Relaxed surfaces of Ti3Zn3C (Fd-3m)

Miller indices refer to the conventional cell with roughly a = 11.4 Å. A slab's termination, or an adsorbate's site, needn't be the most stable one. Unless it was free, the lattice is the bulk crystal's, which may come from another functional.

A (110) slab (8 C, 24 Ti and 24 Zn atoms, net moment 5 μB), relaxed in RPBE with the first 28 atoms held:
56
Lattice="8.2566 0 0 0 11.6766 0 0 0 21.5527" pbc="T T F"
Zn 4.85 2.476 5.973
Zn 7.535 2.476 5.973
Zn 0.722 9.2 5.973
Zn 3.406 9.2 5.973
Zn 0 0 6.054
Zn 4.128 0 6.054
Ti 6.192 5.214 6.138
Ti 2.064 6.462 6.138
Ti 2.064 2.136 6.292
C 0 5.838 6.281
C 4.128 5.838 6.281
Ti 6.192 9.541 6.292
Zn 6.192 0.466 7.459
Zn 2.064 11.211 7.459
Ti 0.546 4.356 7.601
Ti 3.583 4.356 7.601
Ti 4.674 7.32 7.601
Ti 7.711 7.32 7.601
C 2.064 2.919 8.164
Zn 6.192 2.919 8.164
Zn 2.064 8.757 8.164
C 6.192 8.757 8.164
Ti 0.56 1.46 8.724
Ti 3.568 1.46 8.724
Ti 4.689 10.217 8.724
Ti 7.696 10.217 8.724
Zn 6.192 5.371 8.824
Zn 2.064 6.305 8.824
C 0 0 10.203
C 4.128 0 10.203
Ti 6.192 0.683 10.197
Ti 2.064 3.651 10.19
Ti 6.192 8.026 10.19
Ti 2.064 10.994 10.197
Zn 4.821 3.374 10.253
Zn 7.564 3.374 10.253
Zn 0 5.838 10.283
Zn 4.128 5.838 10.283
Zn 0.693 8.303 10.253
Zn 3.436 8.303 10.253
Ti 0.594 1.421 11.69
Ti 3.535 1.421 11.69
Ti 4.722 10.256 11.69
Ti 7.663 10.256 11.69
Zn 6.192 5.371 11.855
Zn 2.064 6.305 11.855
C 2.064 2.854 12.329
C 6.192 8.823 12.329
Zn 6.192 2.903 12.484
Zn 2.064 8.774 12.484
Ti 0.525 4.179 12.568
Ti 3.603 4.179 12.568
Ti 4.653 7.498 12.568
Ti 7.732 7.498 12.568
Zn 6.192 0.518 12.992
Zn 2.064 11.159 12.992

A (110) slab (8 C, 24 Ti and 24 Zn atoms, net moment 5.1 μB), relaxed in RPBE with the first 28 atoms held:
56
Lattice="8.2566 0 0 0 11.6766 0 0 0 21.5527" pbc="T T F"
Zn 6.192 0.525 6.043
Zn 2.064 11.152 6.043
Ti 0.525 4.189 6.491
Ti 3.604 4.189 6.491
Ti 4.653 7.487 6.491
Ti 7.732 7.487 6.491
Zn 6.192 2.906 6.602
Zn 2.064 8.771 6.602
C 2.064 2.851 6.688
C 6.192 8.825 6.688
Zn 6.192 5.376 7.232
Zn 2.064 6.301 7.232
Ti 0.585 1.424 7.336
Ti 3.543 1.424 7.336
Ti 4.714 10.253 7.336
Ti 7.671 10.253 7.336
C 0 0 8.824
C 4.128 0 8.824
Ti 6.192 0.667 8.824
Zn 4.789 3.386 8.824
Zn 7.596 3.386 8.824
Ti 2.064 3.586 8.824
Zn 0 5.838 8.824
Zn 4.128 5.838 8.824
Ti 6.192 8.09 8.824
Zn 0.66 8.291 8.824
Zn 3.468 8.291 8.824
Ti 2.064 11.009 8.824
Zn 6.192 5.397 10.221
Zn 2.064 6.28 10.221
Ti 0.57 1.444 10.317
Ti 3.558 1.444 10.317
Ti 4.698 10.232 10.317
Ti 7.687 10.232 10.317
C 2.064 2.909 10.863
Zn 6.192 2.942 10.925
Zn 2.064 8.735 10.925
C 6.192 8.768 10.863
Ti 0.548 4.348 11.452
Ti 3.58 4.348 11.452
Ti 4.676 7.328 11.452
Ti 7.708 7.328 11.452
Zn 6.192 0.476 11.594
Zn 2.064 11.201 11.594
Ti 2.064 2.139 12.75
Ti 6.192 9.538 12.75
C 0 5.838 12.761
C 4.128 5.838 12.761
Ti 6.192 5.222 12.913
Ti 2.064 6.454 12.913
Zn 0 0 12.997
Zn 4.128 0 12.997
Zn 4.842 2.474 13.091
Zn 7.543 2.474 13.091
Zn 0.714 9.202 13.091
Zn 3.415 9.202 13.091

A (110) slab with Cl added as an adsorbate (8 C, 1 Cl, 24 Ti and 24 Zn atoms, net moment 5 μB), relaxed in RPBE with the first 28 atoms held:
57
Lattice="8.2566 0 0 0 11.6766 0 0 0 21.5527" pbc="T T F"
Zn 4.85 2.476 5.973
Zn 7.535 2.476 5.973
Zn 0.722 9.2 5.973
Zn 3.406 9.2 5.973
Zn 0 0 6.054
Zn 4.128 0 6.054
Ti 6.192 5.214 6.138
Ti 2.064 6.462 6.138
Ti 2.064 2.136 6.292
C 0 5.838 6.281
C 4.128 5.838 6.281
Ti 6.192 9.541 6.292
Zn 6.192 0.466 7.459
Zn 2.064 11.211 7.459
Ti 0.546 4.356 7.601
Ti 3.583 4.356 7.601
Ti 4.674 7.32 7.601
Ti 7.711 7.32 7.601
C 2.064 2.919 8.164
Zn 6.192 2.919 8.164
Zn 2.064 8.757 8.164
C 6.192 8.757 8.164
Ti 0.56 1.46 8.724
Ti 3.568 1.46 8.724
Ti 4.689 10.217 8.724
Ti 7.696 10.217 8.724
Zn 6.192 5.371 8.824
Zn 2.064 6.305 8.824
C 0 0 10.221
C 4.128 0 10.212
Ti 6.194 0.684 10.204
Zn 4.815 3.373 10.229
Ti 2.06 3.654 10.186
Zn 4.128 5.838 10.218
Ti 6.197 8.023 10.186
Zn 3.441 8.304 10.229
Ti 2.062 10.993 10.204
Zn 7.579 3.382 10.27
Zn 0 5.838 10.295
Zn 0.678 8.294 10.27
Ti 0.589 1.441 11.702
Ti 3.514 1.45 11.678
Zn 6.151 5.352 11.747
Zn 2.105 6.324 11.747
Ti 4.743 10.227 11.677
Ti 7.668 10.235 11.702
C 2.023 2.905 12.321
C 6.233 8.771 12.32
Zn 6.195 2.908 12.46
Ti 3.597 4.206 12.54
Ti 4.66 7.471 12.54
Zn 2.061 8.769 12.46
Ti 0.531 4.308 12.69
Ti 7.726 7.369 12.69
Zn 6.104 0.523 12.979
Zn 2.153 11.154 12.979
Cl 8.255 5.839 14.589

A (110) slab with OH added as an adsorbate (8 C, 1 H, 1 O, 24 Ti and 24 Zn atoms, net moment 4.3 μB), relaxed in RPBE with the first 28 atoms held:
58
Lattice="8.2566 0 0 0 11.6766 0 0 0 21.5527" pbc="T T F"
Zn 4.85 2.476 5.973
Zn 7.535 2.476 5.973
Zn 0.722 9.2 5.973
Zn 3.406 9.2 5.973
Zn 0 0 6.054
Zn 4.128 0 6.054
Ti 6.192 5.214 6.138
Ti 2.064 6.462 6.138
Ti 2.064 2.136 6.292
C 0 5.838 6.281
C 4.128 5.838 6.281
Ti 6.192 9.541 6.292
Zn 6.192 0.466 7.459
Zn 2.064 11.211 7.459
Ti 0.546 4.356 7.601
Ti 3.583 4.356 7.601
Ti 4.674 7.32 7.601
Ti 7.711 7.32 7.601
C 2.064 2.919 8.164
Zn 6.192 2.919 8.164
Zn 2.064 8.757 8.164
C 6.192 8.757 8.164
Ti 0.56 1.46 8.724
Ti 3.568 1.46 8.724
Ti 4.689 10.217 8.724
Ti 7.696 10.217 8.724
Zn 6.192 5.371 8.824
Zn 2.064 6.305 8.824
C 4.125 0 10.218
C 8.254 -0.001 10.227
Ti 6.191 0.682 10.205
Zn 4.817 3.365 10.232
Ti 2.061 3.655 10.185
Zn 4.133 5.839 10.199
Ti 6.194 8.027 10.184
Zn 3.44 8.31 10.232
Ti 2.059 10.993 10.208
Zn 7.576 3.382 10.264
Zn 0 5.839 10.28
Zn 0.683 8.296 10.271
Ti 0.578 1.449 11.712
Ti 3.502 1.453 11.686
Zn 6.141 5.344 11.73
Zn 2.131 6.33 11.72
Ti 4.739 10.226 11.688
Ti 7.667 10.228 11.712
C 2.003 2.926 12.334
C 6.231 8.764 12.329
Zn 6.203 2.91 12.474
Ti 3.599 4.203 12.528
Ti 4.661 7.467 12.535
Zn 2.065 8.761 12.482
Ti 0.498 4.351 12.677
Ti 7.737 7.325 12.66
Zn 6.132 0.519 12.977
Zn 2.109 11.157 12.976
O 0.082 5.876 14.04
H 0.857 6.166 14.555
